Relaxed structures: Fddd RuAl2(111) on Immm LiC(101)

2 cells of RuAl2(111) on 3 of LiC(101), with [1-10] along [010]; the film is strained by +4.1% and −0.3% in the plane and −0.8% along its normal. The learned potential PET-MAD placed the film on the substrate, for up to three pairs of terminations. DFT then relaxed up to 6 Å on each side of the interface, with the rest of the substrate held and the rest of the film rigid, and the same atoms of each slab alone.

The interface (48 Al, 42 C, 42 Li and 24 Ru atoms), relaxed in r2SCAN+rVV10:
156
Lattice="2.8858 3.8507 0 -9.1502 3.8507 0 0 0 56" pbc="T T F"
Li -3.536 2.652 7.135
Li 0.476 2.652 7.135
Li -4.662 6.503 7.135
C -1.488 1.899 7.656
C -7.377 4.753 7.658
C -3.365 4.753 7.658
C 0.647 4.753 7.658
C -6.626 5.75 7.656
C -2.614 5.75 7.656
Li -0.165 0.128 8.37
Li -5.303 3.979 8.37
Li -1.291 3.979 8.37
Li -2.008 1.503 9.919
Li -7.147 5.354 9.919
Li -3.135 5.354 9.919
C 0.087 0.717 10.644
C -5.802 3.572 10.644
C -1.79 3.572 10.644
C 2.222 3.572 10.644
C -5.051 4.568 10.644
C -1.039 4.568 10.644
Li -3.701 2.777 11.353
Li 0.311 2.777 11.353
Li -4.828 6.627 11.353
Li -0.411 0.308 12.894
Li -5.549 4.159 12.894
Li -1.537 4.159 12.894
C -4.202 2.367 13.605
C -0.19 2.367 13.605
C -7.463 3.369 13.605
C -3.451 3.369 13.605
C 0.561 3.369 13.605
C -5.328 6.217 13.605
Li -2.104 1.577 14.316
Li -7.242 5.427 14.316
Li -3.23 5.427 14.316
Li -3.95 2.96 15.867
Li 0.062 2.96 15.867
Li -5.076 6.811 15.867
C -2.603 1.168 16.578
C -1.852 2.17 16.578
C -7.741 5.019 16.578
C -3.729 5.019 16.578
C -6.99 6.021 16.578
C -2.978 6.021 16.578
Li -0.505 0.378 17.289
Li -5.643 4.229 17.289
Li -1.631 4.229 17.289
Li -2.351 1.762 18.84
Li -7.489 5.613 18.84
Li -3.477 5.613 18.84
C -0.253 0.972 19.551
C -6.142 3.821 19.551
C -2.13 3.821 19.551
C 1.882 3.821 19.551
C -5.391 4.823 19.551
C -1.379 4.823 19.551
Li -4.044 3.031 20.262
Li -0.032 3.031 20.262
Li -5.17 6.881 20.262
Li -0.781 0.54 21.799
Li -5.903 4.424 21.829
Li -1.913 4.468 21.791
C 0.178 3.588 22.449
C -0.594 2.607 22.506
C -4.529 2.68 22.526
C -7.828 3.618 22.548
C -3.793 3.69 22.578
C -5.704 6.476 22.559
Li -2.519 1.797 23.138
Li -7.638 5.675 23.227
Li -3.543 5.765 23.296
Li -0.345 3.395 24.61
Li -5.55 7.109 24.791
Li -4.214 3.379 24.902
C -2.732 1.68 25.262
C 1.658 2.39 25.493
C 0.79 1.47 25.554
C -6.159 2.674 25.594
C -4.053 5.527 25.579
Li -1.089 0.593 26.134
C -2.595 2.423 26.272
Li -5.924 4.706 26.312
Li -0.833 4.487 27.122
Al 0.549 2.091 27.657
Al -3.156 6.025 27.661
Al -2.869 2.88 28.268
Al -5.976 6.662 28.537
Ru 1.343 4.435 28.836
Ru -4.791 4.456 28.857
Ru -1.753 5.21 29.582
Al -0.683 2.898 29.829
Ru -7.725 5.179 29.768
Al -6.675 2.907 29.996
Al -3.521 3.623 30.83
Al 2.471 3.631 30.921
Al -2.552 1.22 31.139
Al -5.648 5.094 31.198
Al 0.507 2.032 32.056
Al -2.588 5.859 32.081
Ru -7.493 3.566 32.414
Ru -1.492 3.582 32.375
Ru -4.46 4.328 33.289
Ru 1.558 4.328 33.289
Al -3.338 2.036 33.578
Al -6.47 5.887 33.578
Al -6.306 2.789 34.504
Al -0.288 2.789 34.504
Al -8.411 4.26 34.807
Al -2.393 4.26 34.807
Al -2.22 1.154 35.731
Al -5.352 5.004 35.731
Ru -4.237 2.711 36.02
Ru 1.781 2.711 36.02
Ru -7.215 3.469 36.935
Ru -1.198 3.469 36.935
Al -0.075 1.177 37.224
Al -3.208 5.028 37.224
Al -3.044 1.93 38.15
Al -6.176 5.781 38.15
Al -5.148 3.401 38.454
Al 0.87 3.401 38.454
Al -8.108 4.146 39.378
Al -2.09 4.146 39.378
Ru -0.974 1.852 39.667
Ru -4.106 5.703 39.667
Ru -3.953 2.61 40.582
Ru -7.085 6.461 40.582
Al -5.963 4.169 40.871
Al 0.055 4.169 40.871
Al 0.218 1.071 41.797
Al -2.914 4.922 41.797
Al -1.886 2.543 42.1
Al -5.018 6.393 42.1
Al -4.846 3.287 43.025
Al 1.172 3.287 43.025
Ru -6.862 4.844 43.313
Ru -0.844 4.844 43.313
Ru -0.682 1.769 44.204
Ru -3.814 5.62 44.204
Al -2.705 3.324 44.53
Al -5.837 7.175 44.53
Al -5.665 4.111 45.451
Al 0.353 4.111 45.451
Al -7.78 5.568 45.78
Al -1.762 5.568 45.78
Al -1.476 2.439 46.623
Al -4.608 6.29 46.623
Ru -3.585 3.983 46.878
Ru 2.433 3.983 46.878
Ru -6.639 4.771 47.856
Ru -0.621 4.771 47.856
Al -5.319 2.623 48.277
Al 0.699 2.623 48.277
Al -2.344 3.127 48.871
Al -5.476 6.978 48.871

The strained slab of Fddd RuAl2(111) alone (48 Al and 24 Ru atoms), relaxed in r2SCAN+rVV10:
72
Lattice="2.8858 3.8507 0 -9.1502 3.8507 0 0 0 34.56" pbc="T T F"
Al 0.061 2.283 6.717
Al -3.071 6.133 6.717
Al -2.951 2.778 7.338
Al -6.083 6.629 7.339
Ru -4.786 4.467 7.748
Ru 1.233 4.467 7.748
Ru -7.824 5.262 8.688
Ru -1.806 5.262 8.688
Al -6.795 2.956 8.977
Al -0.778 2.955 8.977
Al -3.598 3.666 9.819
Al 2.421 3.667 9.819
Al -2.601 1.271 10.142
Al -5.733 5.122 10.142
Al 0.474 2.057 11.055
Al -2.659 5.907 11.055
Ru -7.564 3.616 11.377
Ru -1.546 3.616 11.377
Ru -4.52 4.371 12.268
Ru 1.498 4.371 12.268
Al -3.398 2.079 12.557
Al -6.53 5.93 12.557
Al -6.366 2.832 13.483
Al -0.349 2.832 13.483
Al -8.471 4.303 13.787
Al -2.453 4.303 13.787
Al -2.28 1.197 14.711
Al -5.412 5.047 14.711
Ru -4.297 2.754 15
Ru 1.721 2.754 15
Ru -7.276 3.512 15.915
Ru -1.258 3.512 15.915
Al -0.136 1.22 16.204
Al -3.268 5.071 16.204
Al -3.104 1.973 17.129
Al -6.237 5.824 17.129
Al -5.208 3.445 17.433
Al 0.809 3.445 17.433
Al -8.168 4.189 18.357
Al -2.15 4.189 18.357
Ru -1.034 1.895 18.646
Ru -4.167 5.746 18.646
Ru -4.013 2.653 19.561
Ru -7.146 6.504 19.561
Al -6.024 4.212 19.85
Al -0.006 4.212 19.85
Al 0.158 1.115 20.776
Al -2.974 4.965 20.776
Al -1.946 2.586 21.08
Al -5.079 6.436 21.08
Al -4.906 3.33 22.004
Al 1.112 3.33 22.004
Ru -6.923 4.887 22.293
Ru -0.905 4.887 22.293
Ru -0.742 1.812 23.183
Ru -3.874 5.663 23.183
Al -2.765 3.367 23.509
Al -5.897 7.218 23.509
Al -5.725 4.154 24.43
Al 0.293 4.154 24.43
Al 1.31 1.76 24.76
Al -1.822 5.611 24.76
Al -1.536 2.482 25.603
Al -4.668 6.333 25.603
Ru -3.645 4.026 25.858
Ru 2.373 4.026 25.858
Ru -6.699 4.814 26.836
Ru -0.681 4.814 26.836
Al -5.379 2.666 27.256
Al 0.639 2.666 27.256
Al -2.405 3.17 27.85
Al -5.537 7.021 27.85
